Relaxed structures from a DFT study of these cases:
- a Ga dangling bond (backed by three N) with added Cl near the interface of Al2SiO5 on GaN(0001)
- a Ga dangling bond (backed by three N) near the interface of Al2SiO5 on GaN(0001)

They can include metastable forms and reference structures, such as a clean host or a free molecule. Learned potentials proposed many of the starting structures, and made any amorphous part.

A periodic cell (Al30ClGa75H3N75O76Si15), relaxed in r2SCAN:
275
Lattice="11.4785 0 0 -0.4415 11.47 0 0.5053 -0.5656 23.5528" pbc="T T T"
N 3.581 0.931 0.016
N 10.277 7.848 0.045
N 7.232 8.618 0.028
N 0.989 10.139 0.032
N 0.463 1.67 0.06
N 2.692 3.97 0.07
N 8.065 5.56 0.069
N 9.376 10.878 0.067
Ga 8.451 0.726 0.501
Ga 5.375 1.505 0.488
Ga 3.631 7.543 0.522
Ga 10.684 3.018 0.633
Ga 7.559 3.746 0.553
Ga 4.498 4.526 0.574
Ga 1.397 5.292 0.597
Ga 9.877 5.999 0.577
Ga 6.693 6.837 0.613
Ga 0.578 8.332 0.64
Ga 5.839 9.84 0.551
Ga 2.814 10.561 0.577
Ga 2.241 2.2 0.678
Ga 8.934 9.084 0.706
Ga -0.336 11.384 0.709
N 8.463 0.692 2.476
N 5.387 1.454 2.467
N 7.586 3.747 2.511
N 4.502 4.506 2.541
N 9.821 6.042 2.543
N 3.61 7.569 2.517
N 5.838 9.888 2.515
N 2.753 10.625 2.539
N 2.289 2.198 2.601
N 10.684 2.986 2.578
N 1.419 5.298 2.554
N 6.715 6.819 2.568
N 0.557 8.337 2.571
N 8.942 9.106 2.623
N -0.351 11.384 2.624
Ga 6.704 0.194 3.157
Ga 3.637 0.93 3.187
Ga 0.524 1.708 3.234
Ga 8.905 2.476 3.158
Ga 5.821 3.235 3.155
Ga 2.741 4.005 3.179
Ga 11.138 4.773 3.194
Ga 8.04 5.534 3.16
Ga 4.938 6.296 3.159
Ga 1.879 7.063 3.21
Ga 10.269 7.818 3.209
Ga 7.149 8.603 3.187
Ga 4.071 9.346 3.165
Ga 1.001 10.12 3.217
Ga 9.345 10.903 3.212
N 6.707 0.191 5.117
N 3.623 0.936 5.148
N 8.917 2.474 5.111
N 5.822 3.234 5.111
N 2.735 3.995 5.138
N 11.142 4.763 5.137
N 8.037 5.531 5.116
N 4.936 6.297 5.118
N 7.148 8.605 5.139
N 4.062 9.357 5.131
N 0.535 1.704 5.178
N 1.865 7.066 5.154
N 10.263 7.835 5.158
N 0.986 10.128 5.162
N 9.359 10.903 5.157
Ga 7.587 3.743 5.745
Ga 9.81 6.035 5.742
Ga 6.7 6.808 5.74
Ga 11.576 -0.081 5.806
Ga 8.469 0.704 5.771
Ga 5.381 1.46 5.774
Ga 2.305 2.218 5.804
Ga 10.681 2.983 5.769
Ga 4.5 4.514 5.757
Ga 1.427 5.279 5.779
Ga 3.632 7.574 5.786
Ga 0.559 8.348 5.798
Ga 8.918 9.11 5.767
Ga 5.818 9.877 5.772
Ga 2.747 10.625 5.814
N 8.474 0.71 7.717
N 5.369 1.464 7.725
N 10.688 2.981 7.717
N 7.584 3.738 7.696
N 4.491 4.513 7.709
N 1.43 5.286 7.725
N 9.82 6.029 7.677
N 6.695 6.808 7.69
N 3.63 7.57 7.735
N 0.574 8.365 7.746
N 8.922 9.112 7.724
N 5.812 9.879 7.728
N 11.574 -0.085 7.767
N 2.299 2.214 7.775
N 2.733 10.62 7.782
Ga 6.706 0.201 8.345
Ga 11.15 4.762 8.336
Ga 8.039 5.536 8.272
Ga 10.28 7.816 8.277
Ga 7.138 8.589 8.319
Ga 3.627 0.925 8.411
Ga 0.515 1.706 8.386
Ga 8.926 2.492 8.358
Ga 5.81 3.253 8.352
Ga 2.739 4.018 8.391
Ga 4.935 6.283 8.37
Ga 1.874 7.062 8.397
Ga 4.059 9.335 8.421
Ga 9.349 10.912 8.36
Ga 0.975 10.136 8.473
N 8.056 5.547 10.194
N 10.3 7.807 10.195
N 6.701 0.225 10.276
N 0.49 1.704 10.345
N 8.937 2.516 10.319
N 5.8 3.267 10.304
N 11.161 4.764 10.278
N 4.936 6.26 10.319
N 1.868 7.061 10.338
N 7.143 8.581 10.28
N 9.308 10.925 10.328
N 3.621 0.909 10.388
N 2.723 4.021 10.361
N 4.066 9.305 10.374
N 0.95 10.163 10.501
Ga 8.928 9.078 10.736
Ga 7.583 3.804 10.842
Ga 9.817 6.048 10.788
Ga 6.712 6.78 10.849
Ga 8.43 0.745 10.949
Ga 5.389 1.469 10.931
Ga 2.271 2.215 10.877
Ga 5.836 9.888 10.927
Ga 10.692 3.028 10.978
Ga 4.485 4.517 11.035
Ga 1.401 5.302 11.004
Ga 0.539 8.32 10.986
Ga 11.472 -0.044 11.07
Ga 3.638 7.519 11.074
Ga 2.792 10.578 11.121
O 9.768 5.729 12.613
O 6.857 6.437 12.626
O 6.015 10.226 12.649
O 2.214 2.1 12.733
O 7.538 3.843 12.709
O 8.342 1.143 12.803
O 5.441 1.793 12.798
O 3.645 6.991 12.828
O 0.986 8.109 12.809
Cl 9.694 8.869 12.76
O 11.061 0.448 12.899
O 11.095 3.208 12.867
O 4.157 4.124 12.898
O 1.138 5.448 12.913
O 3.201 10.328 12.905
Al 7.085 2.258 13.408
Al 0.593 1.837 13.515
Al 8.2 5.399 13.457
Al 3.839 2.211 13.586
Al 11.014 4.869 13.564
Al 2.247 6.612 13.758
Al 9.468 0.229 13.9
Al 6.313 7.035 14.222
Si 6.493 10.059 14.165
O 8.089 10.278 14.197
Si 0.667 8.735 14.259
Si 4.302 4.709 14.432
O 1.171 10.253 14.438
Si 2.776 10.772 14.38
O 3.414 0.861 14.604
O 8.053 6.834 14.634
O 9.225 4.47 14.676
O 5.972 8.621 14.706
O 5.592 5.544 14.795
O 6.321 -0.27 15.129
O 7.156 2.465 15.082
O 4.091 3.205 15.122
O 2.993 5.47 15.093
O 1.661 7.696 15.112
O 10.819 8.194 15.081
O 0.829 1.807 15.189
O 11.304 5.544 15.339
O 9.82 0.855 15.466
Al 9.095 7.918 15.475
O 3.428 10.272 15.859
Si 9.877 4.989 16.038
Al 0.397 7.041 16.291
O 8.659 9.2 16.483
Al 5.51 -0.333 16.616
Al 0.991 0.845 16.556
Si 6.675 2.45 16.57
O 5.283 1.564 16.833
Al 3.578 2.45 16.765
O 9.36 6.397 16.763
O 0.679 10.59 16.936
O 1.817 3.553 17.025
O 10.215 3.788 17.042
Al 2.828 5.105 16.964
Al 9.42 1.116 17.059
O 6.664 3.899 17.234
O 2.634 1.006 17.292
O 1.527 6.245 17.406
Al 2.602 10.68 17.419
O 7.754 1.568 17.516
O 11.253 8.078 17.611
O 4.055 3.942 17.717
O 3.901 6.664 17.705
Al 0.275 3.329 17.769
O 6.679 6.821 17.775
O 6.521 10.109 17.775
O 11.233 1.438 17.872
Si 8.105 9.658 17.886
Si 0.38 9.449 18.084
O 4.189 10.847 18.203
O 9.362 -0.319 18.253
Al 8.368 6.741 18.305
O 2.03 9.134 18.277
Al 2.423 7.383 18.475
Al 5.589 4.115 18.585
Si 5.294 6.935 18.564
O 8.406 8.438 18.908
O 8.915 5.32 19.219
Al 5.417 10.103 19.218
Al 10.735 0.209 19.29
O 4.922 8.339 19.32
O 11.205 10.243 19.288
Al 7.528 1.746 19.387
O 9.163 2.536 19.399
O 11.411 4.032 19.359
O 6.196 2.839 19.63
O 5.373 5.602 19.564
Si 9.774 4.06 19.657
O 7.087 0.095 19.953
O 2.063 6.978 20.062
O 10.666 0.935 20.934
O 5.34 10.053 21.083
O 1.737 -0.367 21.301
O 7.658 1.983 21.332
O 1.437 2.549 21.283
O 10.037 3.821 21.307
O 2.333 4.725 21.272
O 9.38 7.307 21.286
O 6.357 7.503 21.327
O 8.037 9.877 21.336
O 4.611 2.614 21.405
Al 0.446 4.219 21.44
O 0.265 6.018 21.445
O 0.233 8.645 21.44
O 2.927 9.066 21.352
Si 6.236 2.948 21.514
O 6.703 4.489 21.49
Al 5.667 5.883 21.515
Si 2.421 6.349 21.493
O 4.051 6.689 21.501
Al 4.602 8.45 21.501
Si 6.749 10.821 21.476
Al 9.415 2.152 21.586
Al 7.929 8.155 21.68
Al 0.834 0.997 21.766
Al 3.049 3.207 21.779
Si 10.869 7.312 21.839
Si 1.514 9.595 21.811
H 4.038 0.366 22.548
H 8.529 4.996 22.601
H 9.884 10.24 22.6
N 7.173 -0.329 23.248
N 6.308 2.702 23.41
N 2.307 6.522 23.354
N 9.451 1.936 23.455
N 11.684 4.164 23.455
N 5.471 5.723 23.521
N 4.625 8.744 23.477

A periodic cell (Al30ClGa75H3N75O76Si15, charge +2), relaxed in r2SCAN:
275
Lattice="11.4785 0 0 -0.4415 11.47 0 0.5053 -0.5656 23.5528" pbc="T T T"
N 3.593 0.918 0.015
N 0.47 1.657 0.046
N 10.278 7.841 0.031
N 0.996 10.129 0.022
N 2.7 3.957 0.067
N 8.07 5.551 0.067
N 7.238 8.605 0.054
N 9.384 10.87 0.073
Ga 8.465 0.718 0.515
Ga 5.386 1.493 0.489
Ga 3.638 7.528 0.528
Ga 10.694 3.008 0.628
Ga 7.567 3.74 0.555
Ga 4.505 4.512 0.569
Ga 1.403 5.281 0.589
Ga 9.883 5.993 0.567
Ga 6.7 6.823 0.623
Ga 0.579 8.324 0.627
Ga 5.848 9.833 0.564
Ga 2.818 10.552 0.574
Ga 2.247 2.188 0.667
Ga 8.947 9.077 0.71
Ga -0.327 11.375 0.703
N 8.468 0.695 2.486
N 5.394 1.455 2.47
N 7.591 3.751 2.515
N 4.507 4.507 2.539
N 9.823 6.046 2.539
N 3.613 7.567 2.523
N 5.843 9.89 2.526
N 2.755 10.626 2.542
N 2.293 2.201 2.595
N 10.687 2.991 2.576
N 1.42 5.302 2.55
N 6.719 6.819 2.577
N 0.558 8.339 2.566
N 8.946 9.108 2.627
N -0.347 11.387 2.623
Ga 5.827 3.24 3.147
Ga 6.709 0.198 3.154
Ga 3.641 0.935 3.174
Ga 0.526 1.716 3.217
Ga 8.909 2.481 3.154
Ga 2.743 4.011 3.162
Ga 11.139 4.781 3.186
Ga 8.048 5.537 3.16
Ga 4.942 6.296 3.154
Ga 1.877 7.066 3.201
Ga 10.27 7.819 3.199
Ga 7.154 8.603 3.183
Ga 4.075 9.347 3.155
Ga 1.002 10.12 3.208
Ga 9.348 10.907 3.204
N 6.71 0.203 5.121
N 3.626 0.955 5.146
N 8.916 2.489 5.115
N 5.825 3.251 5.111
N 2.736 4.018 5.127
N 11.136 4.788 5.139
N 8.042 5.547 5.126
N 4.938 6.311 5.12
N 7.149 8.615 5.141
N 4.066 9.369 5.132
N 0.533 1.729 5.168
N 1.859 7.083 5.157
N 10.256 7.849 5.155
N 0.982 10.139 5.169
N 9.354 10.918 5.155
Ga 7.589 3.761 5.738
Ga 4.5 4.53 5.742
Ga 6.702 6.821 5.735
Ga 11.567 -0.053 5.769
Ga 8.469 0.721 5.763
Ga 5.391 1.479 5.752
Ga 2.303 2.246 5.768
Ga 10.678 3.009 5.753
Ga 1.423 5.294 5.764
Ga 9.809 6.059 5.75
Ga 3.631 7.584 5.764
Ga 0.54 8.355 5.784
Ga 8.917 9.124 5.753
Ga 5.825 9.888 5.755
Ga 2.751 10.641 5.777
N 11.558 -0.033 7.74
N 8.469 0.734 7.726
N 5.384 1.491 7.717
N 10.682 3.025 7.711
N 7.585 3.764 7.701
N 4.491 4.537 7.704
N 1.422 5.312 7.721
N 9.814 6.075 7.706
N 6.693 6.83 7.695
N 3.623 7.59 7.728
N 8.912 9.144 7.722
N 5.819 9.894 7.728
N 2.297 2.262 7.75
N 0.532 8.379 7.756
N 2.739 10.649 7.778
Ga 6.703 0.214 8.33
Ga 3.628 0.99 8.322
Ga 0.516 1.76 8.343
Ga 8.928 2.521 8.342
Ga 5.813 3.286 8.338
Ga 11.142 4.802 8.335
Ga 8.034 5.559 8.276
Ga 10.23 7.86 8.321
Ga 7.145 8.604 8.318
Ga 9.346 10.933 8.336
Ga 2.742 4.062 8.378
Ga 4.936 6.303 8.358
Ga 1.861 7.087 8.362
Ga 4.074 9.345 8.36
Ga 0.944 10.169 8.352
N 8.046 5.567 10.205
N 6.692 0.224 10.286
N 3.621 0.982 10.338
N 0.509 1.78 10.308
N 8.948 2.536 10.319
N 5.796 3.297 10.302
N 11.149 4.824 10.291
N 4.926 6.295 10.312
N 1.839 7.114 10.31
N 10.214 7.889 10.299
N 7.144 8.6 10.287
N 9.331 10.954 10.323
N 2.727 4.085 10.365
N 4.057 9.338 10.383
N 0.93 10.219 10.398
Ga 2.748 10.647 10.707
Ga 7.583 3.819 10.834
Ga 9.79 6.083 10.819
Ga 8.884 9.157 10.83
Ga 8.435 0.764 10.888
Ga 5.397 1.506 10.89
Ga 2.275 2.293 10.861
Ga 6.701 6.796 10.862
Ga 0.511 8.378 10.872
Ga 5.845 9.896 10.925
Ga 11.504 0.041 10.977
Ga 10.7 3.077 10.97
Ga 1.394 5.36 10.996
Ga 3.604 7.526 11.04
Ga 4.492 4.553 11.056
O 9.731 5.761 12.648
O 6.79 6.335 12.624
O 2.266 2.131 12.719
O 7.573 3.758 12.7
O 0.473 8.318 12.672
O 6.209 9.914 12.677
O 11.183 0.546 12.819
O 8.314 0.998 12.784
O 5.444 1.689 12.775
O 3.57 6.984 12.774
O 11.131 3.254 12.875
O 4.205 4.078 12.924
O 1.138 5.505 12.912
Cl 9.024 9.54 13.15
Al 7.088 2.179 13.382
Al 0.678 1.91 13.515
Al 8.16 5.343 13.47
O 3.782 9.946 13.541
Al 3.864 2.104 13.596
Al 11.016 4.92 13.552
Al 9.649 0.315 13.716
Al 2.361 6.433 13.836
Si 5.386 9.783 14.035
Al 6.268 6.914 14.238
Si 0.583 8.689 14.183
O 1.269 10.141 14.399
O 3.363 0.734 14.542
Si 4.387 4.566 14.481
O 8.008 6.848 14.601
Si 2.819 10.636 14.633
O 9.153 4.446 14.706
O 5.505 8.336 14.714
O 5.703 5.359 14.823
O 1.596 7.604 14.945
O 7.039 2.374 15.045
O 4.09 3.076 15.139
O 3.101 5.395 15.134
O 10.763 8.181 15.055
O 5.779 10.917 15.119
O 9.609 1.518 15.18
O 0.805 1.718 15.192
O 11.267 5.534 15.319
O 9.918 0.005 15.494
Al 9.075 7.833 15.522
Si 9.851 4.967 16.038
O 3.408 10.277 16.132
Al 0.391 7.034 16.249
O 8.473 9.237 16.269
Al 1.057 0.839 16.6
Si 6.685 2.402 16.569
Al 5.559 -0.399 16.729
Al 3.624 2.438 16.845
O 9.334 6.387 16.753
Al 9.449 1.053 16.948
O 5.307 1.499 16.858
O 1.833 3.556 17.046
O 10.226 3.795 17.043
Al 2.86 5.103 17.023
O 0.741 10.596 16.966
O 6.699 3.851 17.223
O 2.652 1.039 17.394
O 1.547 6.278 17.356
O 7.794 1.507 17.455
O 11.255 8.101 17.542
O 4.104 3.938 17.724
O 3.896 6.646 17.744
O 6.48 10.113 17.748
Al 2.625 10.73 17.666
O 11.19 1.409 17.789
Al 0.274 3.325 17.767
O 6.671 6.777 17.77
Si 8.073 9.648 17.757
Si 0.376 9.448 18.09
O 9.354 -0.368 18.159
Al 8.353 6.703 18.317
O 2.008 9.137 18.385
O 4.223 10.911 18.376
Al 2.417 7.384 18.5
Al 5.649 4.105 18.596
Si 5.302 6.918 18.588
O 8.443 8.436 18.747
O 8.912 5.284 19.209
Al 10.666 0.185 19.273
O 4.961 8.335 19.323
Al 5.463 10.096 19.288
O 11.16 10.237 19.272
Al 7.55 1.704 19.378
O 9.166 2.502 19.375
O 11.408 4.002 19.356
O 6.219 2.796 19.611
O 5.397 5.582 19.576
Si 9.771 4.023 19.659
O 7.149 0.04 19.951
O 2.061 6.935 20.07
O 10.655 0.911 20.919
O 5.376 10.04 21.129
O 1.745 -0.389 21.272
O 7.662 1.943 21.33
O 1.44 2.531 21.273
O 10.032 3.787 21.303
O 2.337 4.708 21.282
O 9.378 7.31 21.257
O 6.375 7.484 21.335
O 8.068 9.846 21.347
O 4.623 2.601 21.394
Al 0.447 4.202 21.446
O 0.233 5.987 21.431
O 0.249 8.621 21.422
O 2.945 9.046 21.351
Si 6.247 2.92 21.52
O 6.717 4.46 21.481
Al 5.687 5.862 21.528
Si 2.448 6.328 21.502
O 4.071 6.675 21.499
Al 4.618 8.438 21.533
Si 6.792 10.803 21.504
Al 9.416 2.124 21.603
Al 0.838 0.973 21.746
Al 7.937 8.134 21.724
Al 3.055 3.186 21.774
Si 10.868 7.296 21.821
Si 1.526 9.577 21.799
H 4.053 0.353 22.547
H 8.528 4.985 22.6
H 9.886 10.231 22.606
N 7.197 -0.342 23.266
N 6.318 2.688 23.41
N 2.315 6.511 23.351
N 9.457 1.925 23.465
N 11.689 4.153 23.454
N 5.482 5.71 23.524
N 4.634 8.73 23.494

A periodic cell (Al30ClGa75H3N75O76Si15, charge +1, net moment 1 μB), relaxed in r2SCAN:
275
Lattice="11.4785 0 0 -0.4415 11.47 0 0.5053 -0.5656 23.5528" pbc="T T T"
N 3.612 0.955 0.036
N 8.106 5.566 0.042
N 1.046 10.157 0.043
N 9.421 10.896 0.048
N 0.49 1.698 0.071
N 2.729 3.98 0.097
N 10.344 7.865 0.069
N 4.987 6.305 0.349
Ga 8.494 0.746 0.464
Ga 5.418 1.494 0.481
Ga 7.588 3.753 0.531
Ga 3.623 7.629 0.538
Ga 5.939 9.845 0.507
Ga 1.462 5.322 0.649
Ga 9.908 6.027 0.611
Ga 6.803 6.898 0.596
Ga 8.938 9.095 0.645
Ga 2.856 10.605 0.609
Ga 2.265 2.209 0.702
Ga 10.707 3.029 0.653
Ga 4.507 4.47 0.667
Ga 0.626 8.362 0.678
Ga -0.301 11.4 0.704
N 8.498 0.706 2.454
N 5.424 1.455 2.469
N 7.617 3.756 2.503
N 3.64 7.594 2.538
N 5.883 9.89 2.497
N 2.316 2.205 2.624
N 10.711 2.999 2.592
N 4.527 4.496 2.612
N 1.457 5.309 2.594
N 9.85 6.052 2.563
N 6.764 6.828 2.572
N 0.592 8.349 2.602
N 8.97 9.114 2.59
N 2.79 10.636 2.56
N -0.318 11.391 2.624
Ga 6.744 0.194 3.143
Ga 3.675 0.942 3.2
Ga 0.547 1.713 3.241
Ga 8.93 2.481 3.158
Ga 5.867 3.226 3.175
Ga 2.761 4.003 3.225
Ga 11.166 4.783 3.215
Ga 8.07 5.534 3.173
Ga 4.979 6.309 3.162
Ga 1.912 7.078 3.24
Ga 10.29 7.837 3.21
Ga 7.19 8.614 3.186
Ga 4.122 9.366 3.175
Ga 1.033 10.133 3.232
Ga 9.371 10.905 3.194
N 6.736 0.185 5.111
N 8.941 2.472 5.117
N 5.855 3.227 5.133
N 8.063 5.526 5.131
N 4.965 6.299 5.126
N 7.177 8.601 5.146
N 4.095 9.359 5.141
N 3.653 0.935 5.162
N 0.556 1.706 5.186
N 2.757 3.994 5.173
N 11.163 4.766 5.16
N 1.892 7.068 5.182
N 10.283 7.835 5.165
N 1.013 10.128 5.177
N 9.381 10.898 5.153
Ga 6.727 6.804 5.749
Ga 11.597 -0.081 5.798
Ga 8.49 0.701 5.766
Ga 5.416 1.45 5.782
Ga 2.328 2.21 5.808
Ga 10.702 2.981 5.779
Ga 7.618 3.739 5.762
Ga 4.531 4.515 5.764
Ga 1.448 5.28 5.8
Ga 9.83 6.039 5.758
Ga 3.665 7.575 5.795
Ga 0.575 8.348 5.806
Ga 8.942 9.106 5.775
Ga 5.851 9.876 5.775
Ga 2.776 10.621 5.819
N 8.483 0.701 7.719
N 5.4 1.444 7.739
N 10.703 2.971 7.736
N 7.611 3.728 7.719
N 4.514 4.505 7.721
N 1.445 5.279 7.75
N 9.832 6.025 7.704
N 6.711 6.789 7.705
N 3.656 7.564 7.747
N 8.94 9.097 7.745
N 5.838 9.869 7.736
N 11.594 -0.089 7.759
N 2.319 2.199 7.777
N 0.577 8.352 7.762
N 2.756 10.603 7.793
Ga 5.832 3.239 8.35
Ga 11.159 4.755 8.347
Ga 8.053 5.525 8.3
Ga 10.293 7.802 8.312
Ga 7.146 8.569 8.323
Ga 9.368 10.911 8.335
Ga 6.729 0.178 8.371
Ga 3.649 0.915 8.398
Ga 0.538 1.695 8.383
Ga 8.941 2.471 8.373
Ga 2.761 3.999 8.38
Ga 4.952 6.273 8.39
Ga 1.897 7.065 8.393
Ga 4.092 9.325 8.428
Ga 0.985 10.126 8.457
N 8.058 5.523 10.232
N 6.719 0.184 10.326
N 5.815 3.244 10.301
N 11.165 4.753 10.3
N 1.885 7.069 10.335
N 10.293 7.786 10.263
N 7.144 8.546 10.288
N 9.326 10.915 10.291
N 3.643 0.894 10.375
N 0.514 1.686 10.35
N 8.949 2.473 10.35
N 2.739 3.988 10.351
N 4.94 6.248 10.351
N 4.101 9.294 10.391
N 0.95 10.142 10.483
Ga 8.921 9.075 10.668
Ga 9.811 6.016 10.835
Ga 5.406 1.454 10.92
Ga 2.295 2.188 10.882
Ga 7.591 3.768 10.858
Ga 1.44 5.295 10.94
Ga 6.714 6.754 10.897
Ga 8.46 0.697 10.979
Ga 10.709 2.999 10.963
Ga 4.498 4.489 11.021
Ga 0.553 8.307 10.991
Ga 5.86 9.856 10.984
Ga 2.787 10.565 11.048
Ga 11.481 -0.062 11.055
Ga 3.644 7.516 11.102
O 7.565 3.761 12.712
O 9.761 5.676 12.687
O 6.822 6.386 12.688
O 6.311 9.981 12.716
O 5.475 1.735 12.8
O 2.258 1.957 12.752
O 1.219 5.443 12.829
O 0.794 8.051 12.841
Cl 9.611 9.207 12.764
O 3.127 10.282 12.838
O 11.045 0.435 12.883
O 8.334 0.932 12.887
O 11.128 3.182 12.861
O 4.154 4.079 12.863
O 3.581 7.081 12.877
Al 7.132 2.178 13.42
Al 11.156 4.864 13.435
Al 0.594 1.784 13.49
Al 8.162 5.393 13.507
Al 3.874 2.127 13.583
Al 2.172 6.659 13.782
Al 9.494 0.043 13.959
Al 6.27 6.963 14.312
Si 0.47 8.684 14.3
Si 6.4 9.911 14.307
O 1.018 10.223 14.344
Si 2.623 10.665 14.291
Si 4.219 4.67 14.392
O 3.643 0.693 14.638
O 8.036 6.957 14.683
O 8.051 10.015 14.678
O 5.516 5.472 14.813
O 5.802 8.516 14.835
O 8.742 4.435 14.862
O 2.909 5.452 15.022
O 6.223 -0.337 15.112
O 0.893 1.677 15.143
O 7.173 2.254 15.107
O 3.955 3.165 15.074
O 10.585 8.306 15.142
O 11.204 5.285 15.185
O 1.383 7.602 15.15
Al 8.781 8.435 15.248
O 9.874 0.705 15.512
O 3.195 10.092 15.741
Si 9.802 4.786 15.947
Al 4.939 -0.026 16.164
Al 11.466 6.937 16.425
Al 0.878 0.716 16.521
Si 6.642 2.417 16.572
Al 3.391 2.499 16.747
O 5.169 1.666 16.783
O 10.132 3.374 16.754
Al 9.476 1.583 16.912
O 1.754 3.512 16.898
Al 2.703 5.126 16.861
O 9.719 6.116 16.893
O 0.588 10.475 16.918
O 8.598 8.573 16.975
O 6.578 3.903 17.136
O 2.58 0.916 17.176
O 1.381 6.213 17.362
O 3.81 6.639 17.446
Al 2.48 10.549 17.353
O 7.778 1.656 17.562
O 6.687 6.848 17.579
Al 11.71 3.258 17.664
O 3.924 3.964 17.677
O 11.132 8.064 17.794
O 11.239 1.416 17.858
O 4.147 10.814 17.909
Al 8.442 6.848 18.088
O 6.67 10.037 18.116
Si 5.24 6.96 18.225
Si 0.328 9.424 18.172
Si 8.17 9.547 18.223
O 1.981 9.076 18.277
O 9.026 10.95 18.339
Al 2.374 7.328 18.385
Al 5.489 4.102 18.461
O 11.343 4.238 19.031
Al 5.224 9.953 18.992
O 4.756 8.257 19.075
O 8.81 5.393 19.205
Al 10.717 0.206 19.301
O 5.305 5.665 19.301
O 8.346 8.275 19.304
Al 7.591 2.011 19.437
O 9.251 2.673 19.36
O 11.351 10.341 19.377
O 6.146 2.991 19.632
Si 9.819 4.224 19.606
O 2.223 6.934 20.007
O 7.484 0.494 20.288
O 5.457 10.112 20.841
O 10.701 1.018 20.915
Al 5.579 6.083 20.992
O 10.243 3.933 21.227
O 6.365 7.605 21.193
Al 8.061 8.151 21.207
O 1.461 2.609 21.312
O 7.759 2.657 21.343
O 2.456 4.734 21.323
O 9.514 7.188 21.327
O 2.995 9.157 21.314
O 8.143 9.894 21.327
O 1.796 -0.304 21.361
O 4.618 2.435 21.432
O 0.321 8.662 21.442
Si 6.864 10.849 21.421
Al 9.475 2.288 21.537
O 0.497 6.081 21.506
Si 2.432 6.367 21.498
Si 6.154 3.056 21.581
Al 0.557 4.258 21.606
O 4.091 6.776 21.59
Al 4.654 8.575 21.56
O 6.12 4.668 21.71
Al 0.845 1.043 21.768
Al 3.119 3.189 21.803
Si 1.578 9.649 21.823
Si 10.982 7.327 21.88
H 4.062 0.408 22.569
H 8.626 5.044 22.575
H 9.913 10.261 22.581
N 7.213 -0.326 23.212
N 9.489 1.97 23.416
N 6.315 2.715 23.444
N 2.358 6.551 23.395
N 11.735 4.197 23.521
N 7.777 8.048 23.466
N 4.681 8.811 23.476
